Relaxed structures: GaAs0.375Sb0.625/AlAs on AlAs0.6Sb0.4(001)

Each layer is strained to the substrate's lattice, and an alloy is one quasirandom cell.

Bulk GaAs0.375Sb0.625, strained in its (001) plane (GaAs0.375Sb0.625), relaxed in r2SCAN+rVV10:
{"group": "Pm", "cell": {"a": 8.294, "b": 8.294, "c": 11.998, "beta": 90.0}, "sites": [["As", "1a", 0.0039, 0, 0.4327], ["As", "1a", 0.4953, 0, 0.9426], ["As", "1a", 0.497, 0, 0.4329], ["As", "1b", 0.495, 0.5, 0.4328], ["As", "2c", 0.255, 0.2465, 0.1919], ["Ga", "1a", 0.2514, 0, 0.312], ["Ga", "1a", 0.2629, 0, 0.8178], ["Ga", "1a", 0.7359, 0, 0.8215], ["Ga", "1a", 0.7501, 0, 0.3247], ["Ga", "1b", 0.2499, 0.5, 0.8078], ["Ga", "1b", 0.2616, 0.5, 0.3046], ["Ga", "1b", 0.7362, 0.5, 0.3171], ["Ga", "1b", 0.7501, 0.5, 0.8123], ["Ga", "2c", 0.0012, 0.236, 0.5558], ["Ga", "2c", 0.0129, 0.2497, 0.0736], ["Ga", "2c", 0.4888, 0.2377, 0.0648], ["Ga", "2c", 0.498, 0.2496, 0.5473], ["Sb", "1a", 0.0033, 0, 0.942], ["Sb", "1b", 0.0027, 0.5, 0.4338], ["Sb", "1b", 0.0043, 0.5, 0.9418], ["Sb", "1b", 0.496, 0.5, 0.9411], ["Sb", "2c", 0.2537, 0.2453, 0.6831], ["Sb", "2c", 0.7457, 0.2457, 0.6835], ["Sb", "2c", 0.7469, 0.2463, 0.1912]]}

A superlattice of the two layers (24 Al, 35 As, 24 Ga and 13 Sb atoms), relaxed in r2SCAN:
96
Lattice="8.2944 0 0 0 8.2944 0 0 0 34.3994" pbc="T T T"
Ga 4.057 0.025 0.777
Ga 0.104 4.149 0.809
Ga 4.057 4.123 0.777
Ga 0.104 8.292 0.809
As 2.095 0.013 2.272
Sb 6.211 0.014 2.27
As 2.095 4.134 2.272
Sb 6.211 4.133 2.27
Ga 2.139 6.221 3.649
Ga 2.083 2.074 3.709
Ga 6.123 6.221 3.802
Ga 6.221 2.074 3.859
As 0.03 2.074 5.176
As 4.121 2.074 5.173
Sb 0.019 6.221 5.228
As 4.101 6.221 5.172
Ga 4.129 0.003 6.561
Ga 4.129 4.144 6.561
Ga 0.01 0.124 6.675
Ga 0.01 4.023 6.675
Sb 2.106 0.042 8.208
Sb 6.183 0.038 8.211
Sb 2.106 4.105 8.208
Sb 6.183 4.109 8.211
Ga 2.072 6.221 9.713
Ga 2.181 2.074 9.839
Ga 6.223 6.221 9.764
Ga 6.104 2.074 9.877
Sb 0.026 2.074 11.34
As 4.111 2.074 11.339
Sb 0.035 6.221 11.337
Sb 4.116 6.221 11.323
Ga 4.061 0.105 12.817
Ga 4.061 4.042 12.817
Ga 0.106 0.003 12.932
Ga 0.106 4.145 12.933
As 2.123 0.033 14.35
As 2.123 4.114 14.35
Sb 6.191 0.036 14.357
Sb 6.191 4.111 14.357
Ga 2.182 6.221 15.705
Ga 2.086 2.074 15.813
Ga 6.085 6.221 15.866
Ga 6.22 2.074 15.982
Sb 0.027 6.221 17.227
As 0.043 2.074 17.286
As 4.112 2.074 17.294
As 4.093 6.221 17.29
Al 4.121 0.007 18.668
Al 0.024 0.088 18.735
Al 0.024 4.06 18.735
Al 4.121 4.141 18.668
As 2.09 0.015 20.102
As 6.203 0.015 20.052
As 2.09 4.133 20.102
As 6.203 4.133 20.052
Al 6.22 6.221 21.423
Al 2.093 2.074 21.482
Al 6.2 2.074 21.451
Al 2.074 6.221 21.453
As 8.287 2.074 22.818
As 4.154 6.221 22.817
As 8.288 6.221 22.813
As 4.154 2.074 22.854
Al 8.292 4.148 24.193
Al 4.151 4.154 24.206
Al 4.151 8.287 24.206
Al 8.292 8.293 24.193
As 2.072 4.15 25.573
As 6.224 4.15 25.572
As 2.072 8.292 25.573
As 6.224 8.292 25.572
Al 2.074 2.074 26.949
Al 6.222 2.074 26.941
Al 6.223 6.221 26.944
Al 2.073 6.221 26.953
As 4.155 2.074 28.32
As 8.289 2.074 28.32
As 4.155 6.221 28.321
As 8.288 6.221 28.319
Al 4.159 0 29.696
Al 4.159 4.147 29.696
Al 8.286 4.15 29.692
Al 8.286 8.292 29.692
As 2.073 4.15 31.04
As 2.073 8.291 31.04
As 6.226 4.15 31.093
As 6.226 8.292 31.093
Al 2.063 2.074 32.394
Al 2.078 6.221 32.409
Al 6.233 2.074 32.468
Al 6.223 6.221 32.482
As 0.041 2.074 33.816
As 4.109 2.074 33.772
As 0.043 6.221 33.816
As 4.113 6.221 33.814
